Relaxed crystal structures

AgCrO(SO4) (C2/c), relaxed in r2SCAN+U:
{"group": "C2/c", "cell": {"a": 6.866, "b": 8.562, "c": 7.112, "beta": 116.73}, "sites": [["Ag", "4e", 0, 0.8252, 0.25], ["Cr", "4b", 0, 0.5, 0], ["S", "4e", 0, 0.1822, 0.25], ["O", "4e", 0, 0.5703, 0.25], ["O", "8f", 0.1755, 0.0791, 0.3989], ["O", "8f", 0.0861, 0.2808, 0.1328]]}

Cr2O5 (C2/m), relaxed in r2SCAN+U:
{"group": "C2/m", "cell": {"a": 10.687, "b": 3.607, "c": 4.797, "beta": 87.41}, "sites": [["Cr", "4i", 0.1515, 0, 0.1216], ["O", "4i", 0.1449, 0, 0.4443], ["O", "4i", 0.3195, 0, 0.9843], ["O", "2a", 0, 0, 0]]}

Cr2O5 (C2/m), relaxed in HSE06:
{"group": "C2/m", "cell": {"a": 10.518, "b": 3.624, "c": 5.551, "beta": 86.26}, "sites": [["Cr", "4i", 0.1514, 0, 0.1087], ["O", "4i", 0.1437, 0, 0.3838], ["O", "4i", 0.3193, 0, 0.9793], ["O", "2a", 0, 0, 0]]}

Cr4O11 (C2/m), relaxed in r2SCAN+U:
{"group": "C2/m", "cell": {"a": 15.128, "b": 6.341, "c": 4.724, "beta": 89.39}, "sites": [["Cr", "4i", 0.11, 0, 0.1111], ["Cr", "4i", 0.1672, 0.5, 0.9019], ["O", "2a", 0, 0, 0], ["O", "4i", 0.112, 0, 0.4376], ["O", "8j", 0.1134, 0.2871, 1.0194], ["O", "4i", 0.2286, 0, 0.9831], ["O", "4i", 0.1695, 0.5, 0.5711]]}

AgCrO2(SO4) (P21/m), relaxed in r2SCAN+U:
{"group": "P2_1/m", "cell": {"a": 9.599, "b": 4.991, "c": 5.055, "beta": 86.38}, "sites": [["Ag", "2e", 0.5958, 0.75, 0.551], ["Cr", "2e", 0.1278, 0.25, -0.0407], ["S", "2e", 0.3366, 0.75, 0.0295], ["O", "2a", 0, 0, 0], ["O", "2e", 0.1859, 0.25, 0.6632], ["O", "4f", 0.2571, 0.5034, 0.1251], ["O", "2e", 0.3547, 0.75, 0.7404], ["O", "2e", 0.4674, 0.75, 0.1611]]}

AgCrO3 (C2/c), relaxed in r2SCAN+U:
{"group": "C2/c", "cell": {"a": 10.475, "b": 9.93, "c": 5.229, "beta": 99.19}, "sites": [["Ag", "4e", 0, 0.9061, 0.25], ["Ag", "4e", 0, 0.2846, 0.25], ["Cr", "8f", 0.297, 0.0897, 0.2129], ["O", "8f", 0.1369, 0.0908, 0.1647], ["O", "8f", 0.3727, 0.2217, 0.3496], ["O", "8f", 0.3494, 0.0539, -0.0916]]}
